Relaxed point defects in LaNB3 (I4/mmm)

Each is one defect in a periodic cell, named by the atoms that it adds and removes. Nearby atoms may have rearranged, and its site needn't be the most stable one. Unless it was free, the lattice is the bulk crystal's, which may come from another functional.

One N vacancy (B54La18N17), relaxed in r2SCAN:
89
Lattice="6.0967 6.0967 7.2334 6.0967 -6.0967 7.2334 24.3868 0 14.4669" pbc="T T T"
N 4.174 0 2.693
La 8.144 0 5.019
B 6.097 -2.077 5.981
B 6.097 2.077 5.981
B 7.319 -2.029 7.232
B 8.944 -2.025 7.202
B 6.097 -0.812 7.189
B 10.167 -0.808 7.215
B 6.097 0.812 7.189
B 10.167 0.808 7.215
B 7.319 2.029 7.232
B 8.944 2.025 7.202
B 10.172 -2.022 8.466
B 10.172 2.022 8.466
La 8.208 -3.986 9.386
La 8.208 3.986 9.386
La 8.116 0 9.453
La 12.193 0 9.453
N 10.163 -2.03 9.907
N 14.223 -2.03 9.907
N 10.163 2.03 9.907
N 14.223 2.03 9.907
N 12.193 -3.959 11.781
N 16.152 0 11.781
N 12.193 3.959 11.781
N 12.193 0 11.891
La 14.197 -2.003 12.264
La 18.29 -2.047 12.253
La 14.197 2.003 12.264
La 18.29 2.047 12.253
B 16.273 -4.079 13.177
B 16.213 0 13.215
B 20.368 0 13.215
B 16.273 4.079 13.177
B 12.193 0 13.336
B 17.482 -4.07 14.448
B 19.098 -4.07 14.448
B 16.265 -2.847 14.436
B 20.315 -2.847 14.436
B 17.478 0 14.422
B 19.102 0 14.422
B 16.265 2.847 14.436
B 20.315 2.847 14.436
B 17.482 4.07 14.448
B 19.098 4.07 14.448
B 16.261 -1.222 14.466
B 20.319 -1.222 14.466
B 15.035 0 14.521
B 21.546 0 14.521
B 16.261 1.222 14.466
B 20.319 1.222 14.466
B 13.408 0 14.621
B 23.173 0 14.621
B 20.312 -4.075 15.7
B 16.303 0 15.724
B 20.277 0 15.724
B 20.312 4.075 15.7
B 24.387 0 15.921
La 22.276 -2.111 16.619
La 22.276 2.111 16.619
La 18.29 -2.019 16.686
La 18.29 2.019 16.686
N 24.387 -4.174 17.16
N 20.213 0 17.16
N 24.387 4.174 17.16
N 22.435 -1.952 18.972
N 26.338 -1.952 18.972
N 22.435 1.952 18.972
N 26.338 1.952 18.972
La 28.48 -4.093 19.497
La 24.387 0 19.529
La 28.436 0 19.486
La 28.48 4.093 19.497
B 26.404 -2.017 20.41
B 26.404 2.017 20.41
B 27.636 -2.025 21.669
B 29.261 -2.029 21.699
B 26.414 -0.808 21.682
B 26.414 0.808 21.682
B 27.636 2.025 21.669
B 29.261 2.029 21.699
B 30.484 -3.255 21.754
B 30.484 3.255 21.754
B 30.484 -4.882 21.854
B 30.484 4.882 21.854
B 30.484 -1.987 22.957
B 30.484 1.987 22.957
La 28.465 0 23.92
N 32.621 0 26.248
